Relaxed surfaces of MnLi14N5 (Cmcm)

Miller indices refer to the conventional cell with roughly a = 6.3 Å, b = 18.2 Å, c = 7.7 Å. A slab's termination, or an adsorbate's site, needn't be the most stable one. Unless it was free, the lattice is the bulk crystal's, which may come from another functional.

A (112) slab (224 Li, 16 Mn and 80 N atoms), relaxed in r2SCAN with the first 124 atoms held:
320
Lattice="15.2191 0 0 6.9653 17.9543 0 0 0 27.8916" pbc="T T F"
Li 8.072 3.499 11.587
Li 17.423 7.988 11.587
Li 11.555 12.476 11.587
Li 20.905 16.965 11.587
Li 3.183 0.283 11.686
Li 12.492 4.717 11.673
Li 6.666 9.26 11.686
Li 15.975 13.694 11.673
Li 7.615 1.457 11.812
Li 16.986 5.938 11.78
Li 11.098 10.434 11.812
Li 20.469 14.915 11.78
N 16.53 3.921 12.008
N 10.669 8.407 11.997
N 20.013 12.898 12.008
N 14.152 17.384 11.997
Li 10.273 6.362 12.178
Li 13.756 15.339 12.178
Li 0.865 1.896 12.273
Mn 5.352 3.118 12.331
Li 14.737 7.651 12.341
Li 4.348 10.873 12.273
Mn 8.835 12.095 12.331
Li 18.219 16.628 12.341
Li 9.822 4.309 12.43
Li 13.305 13.286 12.43
Li 3.934 8.805 12.463
Li 7.417 17.782 12.463
N 9.357 2.274 12.649
N 3.489 6.763 12.649
N 12.84 11.251 12.649
N 6.972 15.74 12.649
Li 3.044 4.721 12.836
Li 6.527 13.698 12.836
Li 8.893 0.24 12.869
Li 12.376 9.217 12.869
Mn 13.363 1.43 12.968
Li 2.63 2.652 13.026
Li 7.461 5.875 12.958
Mn 16.845 10.407 12.968
Li 6.113 11.63 13.026
Li 10.943 14.852 12.958
Li 11.924 7.163 13.121
Li 15.407 16.14 13.121
N 2.184 0.627 13.291
N 11.528 5.118 13.302
N 5.667 9.604 13.291
N 15.011 14.095 13.302
Li 11.099 3.091 13.487
Li 5.212 7.587 13.519
Li 14.582 12.068 13.487
Li 8.694 16.564 13.519
Li 15.531 4.265 13.613
Li 9.705 8.809 13.626
Li 19.014 13.243 13.613
Li 13.188 17.786 13.626
Li 10.643 1.049 13.712
Li 4.775 5.537 13.712
Li 14.126 10.026 13.712
Li 8.257 14.515 13.712
N 4.365 3.46 13.919
N 7.848 12.437 13.919
N 13.688 7.959 13.965
N 17.171 16.937 13.965
Li 3.944 1.4 14.113
Li 7.427 10.377 14.113
Li 13.238 5.911 14.208
Li 16.721 14.888 14.208
Li 8.345 2.607 14.257
Li 12.874 3.884 14.328
Li 17.766 7.188 14.278
Li 11.828 11.584 14.257
Li 16.357 12.861 14.328
Li 21.249 16.165 14.278
Li 6.948 8.395 14.423
Li 10.431 17.372 14.423
N 12.423 1.835 14.571
N 6.528 6.334 14.616
N 15.906 10.812 14.571
N 10.01 15.312 14.616
Li 6.118 4.257 14.823
Li 15.469 8.746 14.823
Li 9.601 13.234 14.823
Li 18.952 17.723 14.823
Li 1.188 0.986 14.91
Li 10.58 5.529 14.922
Li 4.67 9.963 14.91
Li 14.063 14.506 14.922
Li 5.681 2.207 15.016
Li 15.012 6.704 15.049
Li 9.164 11.185 15.016
Li 18.495 15.681 15.049
N 5.226 0.191 15.245
N 14.583 4.676 15.234
N 8.708 9.168 15.245
N 18.066 13.654 15.234
Li 14.188 2.631 15.414
Li 17.67 11.609 15.414
Li 8.262 7.142 15.509
Li 11.745 16.119 15.509
Li 3.432 3.92 15.578
Mn 12.749 8.365 15.567
Li 6.915 12.897 15.578
Mn 16.232 17.342 15.567
Li 13.736 0.578 15.667
Li 7.848 5.074 15.7
Li 17.219 9.555 15.667
Li 11.331 14.051 15.7
N 7.403 3.032 15.886
N 16.754 7.521 15.886
N 10.886 12.009 15.886
N 20.237 16.498 15.886
Li 6.959 0.99 16.073
Li 16.29 5.486 16.105
Li 10.441 9.967 16.073
Li 19.772 14.463 16.105
Li 11.375 2.144 16.195
Mn 5.541 6.677 16.205
Li 14.858 11.121 16.195
Mn 9.023 15.654 16.205
Li 10.027 7.899 16.263
Li 13.51 16.876 16.263
Li 15.838 3.433 16.358
Li 19.321 12.41 16.358
Li 7.811 11.597 7.221
Li 13.715 7.383 7.312
Li 18.203 8.258 7.271
Li 17.205 16.219 7.423
Li 6.834 17.47 7.395
Li 1.858 1.947 7.638
Li 11.475 9.13 7.671
Li 2.322 4.719 7.806
Li 5.474 7.183 7.82
Li 6.043 13.779 7.884
N 21.163 15.764 7.936
Li 12.331 0.889 7.965
N 17.358 6.624 8.034
Li 15.802 9.843 7.998
Li 5.4 10.608 8.04
Li 11.099 6.441 8.136
Li 14.346 15.804 8.093
Li 10.292 17.668 8.194
N 4.427 8.928 8.265
N 1.326 0.217 8.37
Li 7.901 15.802 8.387
Li 10.171 2.876 8.473
Li 8.511 8.491 8.545
Li 13.565 11.8 8.471
N 12.385 7.785 8.558
N 6.659 12.1 8.582
Li 18.177 13.303 8.602
N 2.975 3.168 8.707
Li 14.866 4.08 8.747
N 10.377 4.792 8.679
N 14.041 13.86 8.697
N 16.029 16.522 8.81
Li 4.373 4.624 8.902
Mn 19.79 16.028 8.89
Li 10.035 0.234 9.034
Mn 16.002 7.001 8.953
Li 3.725 7.188 9.123
Li 10.586 11.684 9.146
Li 7.343 2.641 9.231
Li 12.001 3.9 9.182
Li 13.721 9.058 9.211
Li 15.435 12.551 9.194
Li 15.771 14.625 9.245
N 11.38 1.649 9.347
N 14.895 10.641 9.396
Li 8.14 13.269 9.351
Li 2.555 1.327 9.51
N 5.409 6.169 9.497
Li 5.831 8.543 9.505
Li 4.548 2.206 9.584
Mn 8.993 5.109 9.602
Li 13.277 6.221 9.559
Mn 12.588 14.038 9.586
Li 15.195 0.695 9.684
Li 18.654 9.738 9.666
Li 7.616 10.759 9.7
N 8.999 15.02 9.688
Li 8.974 17.031 9.838
Li 10.691 15.83 10.009
Li 17.416 15.788 9.951
N 13.626 4.324 10.129
N 17.064 13.334 10.102
N 11.004 17.847 10.062
Li 7.072 6.859 10.187
N 7.683 8.787 10.163
Li 13.047 2.336 10.278
Li 6.333 4.649 10.325
Li 11.438 8.097 10.257
Li 16.57 11.298 10.336
Li 5.716 12.496 10.29
Li 14.999 17.063 10.332
Li 2.241 3.717 10.357
Li 12.312 0.234 10.464
Li 15.866 9.237 10.513
Li 10.023 13.738 10.594
N 15.776 7.197 10.732
N 19.274 16.129 10.665
Li 5.716 0.741 10.844
N 6.295 2.665 10.756
N 9.804 11.691 10.809
Li 15.125 5.276 10.949
Li 9.267 9.732 10.932
Li 18.713 14.156 10.886
Li 10.371 2.069 10.998
Li 13.847 11.033 11.014
Li 8.938 7.624 11.126
Li 7.898 15.193 11.137
Li 12.401 16.637 11.052
Li 14.807 3.174 11.235
Li 4.571 6.249 11.188
Li 18.272 12.158 11.235
N 8.59 5.543 11.323
N 12.085 14.508 11.275
N 14.336 1.077 11.394
N 17.821 10.064 11.394
N 12.952 14.906 16.42
N 15.455 1.411 16.548
N 9.59 5.869 16.5
N 18.906 10.395 16.533
Li 9.114 3.887 16.73
Li 3.339 8.379 16.736
Li 16.944 14.283 16.677
Li 6.747 17.302 16.73
Li 13.573 5.207 16.783
Li 12.207 10.855 16.831
Li 12.875 12.992 16.837
Li 4.234 0.368 16.906
Li 8.744 1.798 16.875
Li 7.744 9.524 16.89
Li 2.833 6.31 16.991
Li 6.406 15.185 16.975
N 11.756 8.742 17.121
N 15.288 17.816 17.106
N 2.297 4.306 17.221
N 5.792 13.195 17.242
Li 11.292 6.665 17.324
Li 5.38 11.096 17.44
Li 2.187 2.232 17.472
Li 10.958 4.62 17.543
Li 15.715 7.891 17.513
Li 1.595 0.138 17.579
Li 6.548 3.48 17.579
Li 10.087 12.358 17.576
Li 19.231 16.722 17.578
N 4.549 7.041 17.737
Li 5.259 8.926 17.727
Li 14.451 14.81 17.653
N 10.359 2.668 17.772
N 13.885 11.47 17.827
N 8.037 16.09 17.751
Li 4.416 4.975 18.048
Li 13.594 9.514 17.959
Li 11.972 15.271 18.025
Li 10.331 0.519 18.055
Li 15.506 12.528 18.134
Li 16.217 16.343 18.11
Li 8.786 6.262 18.2
Li 12.989 7.508 18.213
Li 17.988 10.636 18.208
Li 7.336 11.987 18.173
Li 14.625 1.774 18.258
Li 8.232 14.121 18.293
N 12.539 5.532 18.388
N 16.169 14.357 18.419
N 3.241 0.811 18.509
N 6.729 10.032 18.492
Li 12.116 2.944 18.606
Li 7.509 0.294 18.718
Li 4.423 2.331 18.744
Li 10.98 9.305 18.736
Li 17.698 13.103 18.662
Li 9.745 16.571 18.729
Mn 1.816 4.502 18.948
Mn 5.361 13.614 18.956
Li 13.845 4.224 19.092
Li 15.377 10.323 19.064
N 5.53 3.844 19.241
Li 7.108 8.176 19.169
N 14.672 8.297 19.183
N 9.038 12.509 19.155
Li 7.06 16.128 19.311
N 18.253 17.184 19.287
Mn 9.548 2.797 19.432
Li 6.479 5.601 19.366
Li 14.128 6.328 19.41
Li 3.878 7.3 19.426
Li 8.341 10.677 19.402
Mn 12.993 11.862 19.403
Li 17.606 15.241 19.354
N 16.939 11.478 19.611
Li 12.592 0.661 19.665
N 15.606 5.06 19.686
Li 10.122 14.165 19.734
N 11.213 15.701 19.665
Li 11.388 17.585 19.659
N 13.536 2.375 19.773
N 19.133 13.979 19.785
Li 2.319 1.515 19.94
Li 11.369 5.59 19.853
N 8.075 6.648 19.893
Li 5.708 10.573 19.948
Li 16.066 7.079 19.98
Li 15.886 13.176 20.113
Li 19.469 15.905 20.14
Li 6.743 2.831 20.219
Li 10.303 11.825 20.391
Li 15.129 3.211 20.538
Li 4.222 4.184 20.529
Li 17.057 17.88 20.543
Li 13.602 9.001 20.564
Li 18.421 12.328 20.557
Li 12.541 14.885 20.608
Li 17.072 9.928 20.653
Li 9.163 7.813 20.778
Li 8.595 5.178 20.877
Li 12.332 2.888 21.109

A (112) slab (224 Li, 16 Mn and 80 N atoms), relaxed in r2SCAN with the first 116 atoms held:
320
Lattice="15.2191 0 0 6.9653 17.9543 0 0 0 27.2058" pbc="T T F"
N 16.53 3.921 11.343
N 10.669 8.407 11.332
N 20.013 12.898 11.343
N 14.152 17.384 11.332
Li 10.273 6.362 11.513
Li 13.756 15.339 11.513
Li 0.865 1.896 11.608
Li 4.348 10.873 11.608
Mn 5.352 3.118 11.666
Li 14.737 7.651 11.676
Mn 8.835 12.095 11.666
Li 18.219 16.628 11.676
Li 9.822 4.309 11.765
Li 3.934 8.805 11.798
Li 13.305 13.286 11.765
Li 7.417 17.782 11.798
N 9.357 2.274 11.985
N 3.489 6.763 11.985
N 12.84 11.251 11.985
N 6.972 15.74 11.985
Li 8.893 0.24 12.204
Li 3.044 4.721 12.171
Li 12.376 9.217 12.204
Li 6.527 13.698 12.171
Mn 13.363 1.43 12.303
Li 7.461 5.875 12.293
Mn 16.845 10.407 12.303
Li 10.943 14.852 12.293
Li 2.63 2.652 12.361
Li 6.113 11.63 12.361
Li 11.924 7.163 12.456
Li 15.407 16.14 12.456
N 2.184 0.627 12.626
N 11.528 5.118 12.637
N 5.667 9.604 12.626
N 15.011 14.095 12.637
Li 11.099 3.091 12.822
Li 14.582 12.068 12.822
Li 15.531 4.265 12.948
Li 5.212 7.587 12.854
Li 19.014 13.243 12.948
Li 8.694 16.564 12.854
Li 10.643 1.049 13.048
Li 4.775 5.537 13.048
Li 9.705 8.809 12.961
Li 14.126 10.026 13.048
Li 8.257 14.515 13.048
Li 13.188 17.786 12.961
N 4.365 3.46 13.254
N 13.688 7.959 13.3
N 7.848 12.437 13.254
N 17.171 16.937 13.3
Li 3.944 1.4 13.448
Li 7.427 10.377 13.448
Li 13.238 5.911 13.543
Li 16.721 14.888 13.543
Li 8.345 2.607 13.592
Li 17.766 7.188 13.613
Li 11.828 11.584 13.592
Li 21.249 16.165 13.613
Li 12.874 3.884 13.663
Li 16.357 12.861 13.663
Li 6.948 8.395 13.758
Li 10.431 17.372 13.758
N 12.423 1.835 13.906
N 15.906 10.812 13.906
N 6.528 6.334 13.951
N 10.01 15.312 13.951
Li 1.188 0.986 14.245
Li 6.118 4.257 14.158
Li 15.469 8.746 14.158
Li 4.67 9.963 14.245
Li 9.601 13.234 14.158
Li 18.952 17.723 14.158
Li 10.58 5.529 14.257
Li 14.063 14.506 14.257
Li 5.681 2.207 14.352
Li 15.012 6.704 14.384
Li 9.164 11.185 14.352
Li 18.495 15.681 14.384
N 5.226 0.191 14.58
N 14.583 4.676 14.569
N 8.708 9.168 14.58
N 18.066 13.654 14.569
Li 14.188 2.631 14.749
Li 17.67 11.609 14.749
Li 8.262 7.142 14.844
Li 11.745 16.119 14.844
Li 3.432 3.92 14.913
Mn 12.749 8.365 14.903
Li 6.915 12.897 14.913
Mn 16.232 17.342 14.903
Li 13.736 0.578 15.002
Li 7.848 5.074 15.035
Li 17.219 9.555 15.002
Li 11.331 14.051 15.035
N 7.403 3.032 15.221
N 16.754 7.521 15.221
N 10.886 12.009 15.221
N 20.237 16.498 15.221
Li 6.959 0.99 15.408
Li 16.29 5.486 15.44
Li 10.441 9.967 15.408
Li 19.772 14.463 15.44
Li 11.375 2.144 15.53
Mn 5.541 6.677 15.54
Li 14.858 11.121 15.53
Mn 9.023 15.654 15.54
Li 10.027 7.899 15.598
Li 13.51 16.876 15.598
Li 15.838 3.433 15.693
Li 19.321 12.41 15.693
N 15.443 1.388 15.874
N 9.581 5.874 15.862
N 18.925 10.365 15.874
N 13.064 14.851 15.862
Li 16.717 5.328 6.088
Li 20.2 14.305 6.088
Li 14.52 0.675 6.785
Li 14.002 7.148 6.809
Li 18.002 9.652 6.785
Li 17.485 16.126 6.809
Li 1.571 2.571 7.185
Li 5.054 11.549 7.185
Li 6.602 5.661 7.293
Li 10.084 14.638 7.293
Li 11.04 6.863 7.418
Li 14.523 15.84 7.418
N 0.975 0.784 7.551
N 4.458 9.761 7.551
Li 10.172 3.042 7.744
Li 4.546 7.764 7.689
Li 13.655 12.019 7.743
Li 8.029 16.741 7.689
N 16.962 4.53 7.764
N 20.445 13.507 7.764
Li 9.64 0.448 7.883
Li 3.723 5.088 7.894
Li 8.562 8.273 7.948
Li 13.123 9.425 7.882
Li 7.206 14.065 7.894
Li 12.045 17.25 7.949
Li 14.901 4.127 8.106
N 12.767 7.524 8.144
Li 18.384 13.104 8.106
N 16.25 16.501 8.144
N 10.538 4.952 8.202
N 14.021 13.929 8.202
Li 2.692 0.472 8.299
Li 6.174 9.449 8.299
Li 7.298 2.6 8.532
Li 12.351 5.549 8.474
N 5.228 6.12 8.531
Mn 16.511 6.254 8.511
Li 10.781 11.577 8.532
Li 15.834 14.526 8.474
N 8.711 15.097 8.531
Mn 19.994 15.231 8.511
N 11.113 1.556 8.648
N 14.596 10.532 8.648
Li 12.074 3.365 8.812
Li 15.557 12.342 8.812
Mn 9.05 5.336 8.912
Mn 12.533 14.313 8.912
Li 14.781 8.546 8.981
Li 18.265 17.523 8.981
Li 15.43 0.878 9.234
Li 18.912 9.855 9.234
Li 4.651 1.942 9.266
Li 13.946 6.465 9.343
Li 8.134 10.919 9.266
Li 17.429 15.442 9.343
N 4.208 0.019 9.412
Li 6.719 7.157 9.356
N 7.691 8.996 9.412
Li 10.202 16.134 9.356
N 13.613 4.462 9.465
Li 5.995 4.594 9.508
N 17.095 13.439 9.465
Li 9.477 13.571 9.508
Li 12.795 1.282 9.619
Li 1.99 3.734 9.603
Li 16.278 10.258 9.619
Li 5.473 12.711 9.603
Li 11.671 8.018 9.701
Li 15.154 16.995 9.701
N 15.732 7.049 10.032
N 19.215 16.026 10.033
N 6.311 2.663 10.111
N 9.794 11.64 10.111
Li 4.276 6.421 10.241
Li 7.758 15.397 10.241
Li 5.934 0.635 10.324
Li 10.276 1.913 10.331
Li 9.417 9.612 10.324
Li 13.759 10.89 10.331
Li 8.849 7.602 10.427
Li 12.332 16.579 10.427
Li 14.493 3.027 10.454
Li 15.175 5.066 10.484
Li 17.976 12.004 10.454
Li 18.658 14.043 10.484
N 8.598 5.582 10.65
N 12.081 14.559 10.65
Li 17.273 8.132 10.746
Li 20.756 17.109 10.746
N 14.41 1.06 10.795
Li 7.966 3.643 10.829
N 17.893 10.037 10.794
Li 11.449 12.62 10.829
Li 3.197 0.393 11.014
Li 12.493 4.684 11.03
Li 6.68 9.37 11.015
Li 15.976 13.662 11.03
Li 7.655 1.516 11.18
Li 16.989 6 11.225
Li 11.138 10.493 11.18
Li 20.471 14.977 11.225
Li 9.123 3.795 15.981
Li 3.238 8.278 16.026
Li 12.606 12.772 15.981
Li 6.72 17.255 16.026
Li 4.213 0.425 16.191
Li 13.619 5.11 16.176
Li 7.695 9.402 16.191
Li 17.101 14.087 16.176
Li 2.927 6.152 16.376
N 11.701 8.734 16.411
Li 6.409 15.129 16.377
N 15.184 17.711 16.411
Li 8.839 1.663 16.459
Li 12.321 10.64 16.459
N 2.294 4.212 16.556
N 5.777 13.189 16.556
Li 10.937 4.729 16.721
Li 14.419 13.706 16.721
Li 2.043 2.193 16.778
Li 11.619 6.767 16.752
Li 5.526 11.17 16.778
Li 15.101 15.744 16.752
Li 1.476 0.182 16.882
Li 15.835 7.882 16.875
Li 4.958 9.16 16.882
Li 19.318 16.859 16.875
Li 6.617 3.374 16.964
Li 10.1 12.351 16.964
N 4.582 7.132 17.094
N 8.065 16.109 17.094
N 10.38 2.745 17.173
N 13.863 11.723 17.173
Li 14.441 1.776 17.505
Li 17.923 10.754 17.505
Li 8.902 6.061 17.603
Li 13.317 8.514 17.587
Li 12.385 15.038 17.603
Li 16.799 17.49 17.586
Li 4.898 5.201 17.697
N 12.499 5.333 17.741
Li 8.381 14.178 17.697
N 15.982 14.31 17.741
N 3.202 0.799 17.793
Li 4.174 2.638 17.85
N 6.684 9.776 17.793
Li 7.657 11.615 17.85
Li 12.165 3.33 17.863
Li 6.241 7.853 17.94
Li 15.648 12.307 17.863
Li 9.724 16.83 17.94
Li 10.682 8.917 17.972
Li 14.165 17.894 17.972
Li 11.33 1.248 18.225
Li 14.813 10.226 18.225
Mn 1.843 4.459 18.294
Mn 5.326 13.436 18.294
Li 14.038 6.43 18.393
Li 17.52 15.407 18.394
N 14.999 8.239 18.558
N 18.481 17.216 18.558
Mn 9.6 3.541 18.695
N 5.664 3.675 18.675
Li 13.761 4.246 18.732
Li 3.594 7.195 18.674
Mn 13.083 12.518 18.695
N 9.147 12.651 18.675
Li 17.244 13.223 18.732
Li 7.077 16.172 18.674
Li 4.718 0.346 18.907
Li 8.201 9.323 18.907
N 15.574 4.843 19.004
N 19.057 13.82 19.004
N 13.344 2.271 19.062
Li 11.211 5.667 19.1
N 16.827 11.248 19.062
Li 14.693 14.645 19.1
Li 12.989 0.37 19.323
Li 2.331 1.522 19.257
Li 7.169 4.707 19.312
Li 16.472 9.347 19.323
Li 5.814 10.499 19.257
Li 10.652 13.684 19.312
N 9.149 5.265 19.442
N 12.632 14.242 19.442
Li 6.347 2.031 19.516
Li 15.939 6.753 19.463
Li 9.829 11.008 19.516
Li 19.422 15.73 19.462
N 6.435 0.033 19.655
N 9.917 9.01 19.655
Li 15.072 2.932 19.788
Li 18.555 11.909 19.788
Li 4.291 4.134 19.913
Li 7.773 13.11 19.912
Li 9.321 7.223 20.021
Li 12.804 16.2 20.02
Li 8.11 0.142 20.42
Li 12.11 2.646 20.397
Li 11.592 9.12 20.42
Li 15.592 11.623 20.396
Li 9.395 4.467 21.118
Li 12.878 13.444 21.118

A (133) slab (168 Li, 12 Mn and 60 N atoms, net moment 3.4 μB), relaxed in r2SCAN with the first 87 atoms held:
240
Lattice="13.1205 0 0 0.5007 15.2109 0 0 0 27.5981" pbc="T T F"
Li 12.13 8.109 11.419
N 8.081 0.617 11.454
Li 9.122 4.565 11.571
Li 4.546 8.296 11.595
Li 0.495 0.849 11.688
N 10.081 8.614 11.685
Li 6.032 1.094 11.767
Li 11.118 12.565 11.804
N 11.603 1.362 11.932
Li 2.51 8.815 11.857
Mn 12.593 5.372 12.046
Li 8.051 9.131 11.955
Li 4.013 1.598 12.085
N 0.501 9.346 12.147
Li 9.608 1.883 12.208
Mn 1.528 13.32 12.247
Li 6.07 9.561 12.339
N 2.018 2.119 12.362
Li 11.612 9.877 12.437
Li 7.59 2.387 12.527
Li 3.004 6.127 12.49
Li 13.126 2.632 12.605
N 4.041 10.078 12.609
Li 9.576 10.396 12.699
Li 5 14.127 12.722
N 5.54 2.864 12.839
Li 11.09 3.113 12.932
Li 6.529 6.887 12.937
Li 1.992 10.583 12.875
N 7.563 10.858 13.028
Li 3.511 3.352 13.16
Li 13.094 11.106 13.16
Li 8.515 14.896 13.175
N 9.081 3.624 13.255
Li 1.53 3.896 13.349
Li 10.148 7.563 13.335
Li 5.569 11.353 13.35
N 11.099 11.601 13.481
Li 11.633 0.361 13.572
Li 7.072 4.135 13.578
Li 3.55 11.876 13.635
N 12.621 4.384 13.67
Li 0.541 8.332 13.787
Li 9.087 12.063 13.811
Li 5.035 4.616 13.904
N 1.501 12.381 13.901
Li 2.037 1.121 14.019
Li 10.572 4.861 13.982
N 3.023 5.129 14.148
Li 7.05 12.582 14.073
Li 12.592 12.898 14.171
Li 8.553 5.365 14.301
Mn 4.013 9.139 14.262
Li 1.028 5.65 14.424
N 5.041 13.113 14.363
Mn 5.568 1.876 14.463
N 6.559 5.886 14.578
Li 10.611 13.328 14.555
Li 12.13 6.154 14.743
Li 7.544 9.894 14.706
Li 3.032 13.644 14.652
Li 4.546 6.399 14.821
N 8.582 13.845 14.825
Li 9.04 2.683 14.938
Li 0.995 14.163 14.914
N 10.081 6.631 15.055
Li 2.51 6.88 15.147
Li 6.532 14.35 15.09
Li 11.069 10.654 15.153
N 12.104 14.625 15.244
Li 12.554 3.452 15.391
Li 8.051 7.119 15.376
Li 4.514 14.873 15.376
N 0.501 7.391 15.471
Li 6.07 7.663 15.565
Li 1.568 11.33 15.55
Li 10.109 15.12 15.565
N 2.018 0.157 15.697
Li 3.053 4.128 15.788
Li 11.612 7.902 15.794
Li 7.59 0.432 15.851
N 4.041 8.151 15.886
Li 13.126 0.619 16.027
Li 5.082 12.099 16.003
N 5.54 0.937 16.116
Li 9.576 8.383 16.12
Li 1.992 8.628 16.198
Li 1.918 8.329 6.453
Li 4.777 8.923 6.902
Li 7.102 8.268 7.02
Li 10.29 9.155 7.135
Li 3.607 0.318 7.171
Li 6.343 1.805 7.211
Li 2.155 5.272 7.427
Li 1.076 12.833 7.415
Li 12.178 1.879 7.491
Li 9.65 2.502 7.558
N 3.046 9.067 7.648
Mn 3.932 12.742 7.744
N 2.78 14.015 7.668
N 4.49 1.91 7.924
Mn 5.489 6.04 7.883
Li 2.564 2.447 7.985
N 6.375 9.705 7.954
Li 8.2 10.387 8.05
Li 12.295 10.359 8.013
Li 1.805 10.352 8.142
Li 7.602 14.023 8.296
N 7.874 2.661 8.392
Li 9.174 6.607 8.415
N 10.232 10.53 8.424
N 11.342 3.141 8.552
Li 4.052 3.726 8.551
Li 4.415 10.162 8.574
Li 0.143 3.756 8.678
Li 10.916 14.752 8.691
Li 7.613 4.539 8.778
Li 12.496 7.323 8.814
N 0.438 11.558 8.798
Li 5.983 3.022 8.864
N 2.081 4.136 8.915
Li 6.305 11.487 8.862
Li 1.646 15.011 8.885
Li 11.523 12.033 9.048
Li 2.975 7.95 9.131
Li 9.531 3.712 9.283
Li 9.32 12.101 9.316
Li 4.611 0.83 9.443
Li 11.308 4.949 9.446
N 4.195 12.066 9.364
N 5.495 4.963 9.453
Li 6.56 8.701 9.561
Li 2.072 12.407 9.576
Mn 8.065 1.359 9.658
N 7.544 12.861 9.762
Li 3.41 5.388 9.858
Mn 10.199 9.376 9.888
Li 13.107 13.092 9.921
Li 1.213 5.576 9.953
N 9.059 5.573 9.957
Li 5.613 13.267 10.09
Li 3.559 13.945 10.126
Li 11.567 2.213 10.202
N 11.096 13.63 10.191
Li 7.097 6.034 10.283
N 12.577 6.349 10.435
Li 9.126 13.959 10.446
Li 5.035 6.636 10.544
Li 0.443 10.411 10.459
Li 2.021 3.059 10.617
Li 10.58 6.68 10.693
N 1.524 14.329 10.672
Li 7.072 14.534 10.811
N 3.056 7.092 10.855
Li 12.589 14.842 10.93
Li 8.561 7.329 10.964
Li 3.97 11.167 11.038
Li 1.073 7.508 11.103
N 5.064 15.069 11.07
Li 10.083 0.085 11.245
Li 5.525 3.914 11.184
N 6.571 7.823 11.288
Li 7.562 11.778 11.341
Li 2.536 0.329 11.426
Li 6.505 4.91 16.338
Li 11.083 1.094 16.367
Li 3.572 1.484 16.427
N 7.588 8.848 16.372
N 9.103 1.689 16.522
Li 13.067 9.126 16.483
Mn 8.579 12.881 16.475
Li 5.52 9.381 16.668
N 11.092 9.62 16.743
Li 1.529 1.888 16.755
Li 6.973 2.245 16.76
Mn 10.08 5.719 16.759
Li 12.043 13.554 16.852
N 12.623 2.34 17.047
Li 0.561 6.515 17.131
Li 3.458 10.155 17.075
Li 9.14 10.172 17.053
Li 10.666 2.958 17.28
N 1.418 10.279 17.291
Li 4.898 2.971 17.444
N 2.941 3.131 17.426
Li 7.049 10.642 17.381
Li 2.521 14.533 17.392
Li 8.57 3.432 17.518
Li 12.551 10.917 17.517
Li 1.043 3.86 17.668
Li 3.98 7.343 17.656
N 5.1 11.067 17.678
Li 5.638 0.019 17.891
N 6.646 3.772 18.006
Li 10.532 11.593 18.029
N 8.504 11.872 18.05
Li 7.752 7.911 18.083
Li 9.084 0.793 18.188
N 10.03 4.604 18.268
Li 2.862 4.937 18.313
Li 1.25 12.197 18.283
Li 12.083 4.634 18.39
Li 6.257 12.546 18.388
Li 11.165 8.751 18.458
Li 3.674 12.218 18.487
N 12.177 12.559 18.498
N 0.695 5.464 18.633
Mn 12.673 1.919 18.832
Li 7.874 5.192 18.79
Li 5.278 4.906 18.923
Mn 1.455 9.439 18.96
N 2.438 13.641 19.025
Li 8.207 13.737 19.003
Li 13.331 14.039 18.985
Li 2.537 2.378 19.078
Li 10.714 13.731 19.236
Li 7.002 2.468 19.329
N 4.06 6.443 19.339
Li 5.165 10.213 19.325
Li 9.887 6.303 19.444
N 6.2 14.147 19.541
Li 4.245 14.274 19.532
Li 2.023 6.364 19.614
Li 12.56 6.646 19.573
Li 10.273 3.407 19.701
N 7.843 6.901 19.75
Li 5.923 7.041 19.666
N 12.519 0.56 19.824
Li 8.307 11.201 19.763
N 9.419 15.118 19.793
N 11.071 7.761 20.033
Li 12.594 11.658 20.062
Li 1.707 15.015 20.134
Li 10.612 0.58 20.397
Li 9.243 8.151 20.382
Li 3.621 7.845 20.498
Li 7.652 15.109 20.494
Li 12.265 8.7 21.025
Li 5.995 12.978 20.96
Li 7.699 6.274 21.434
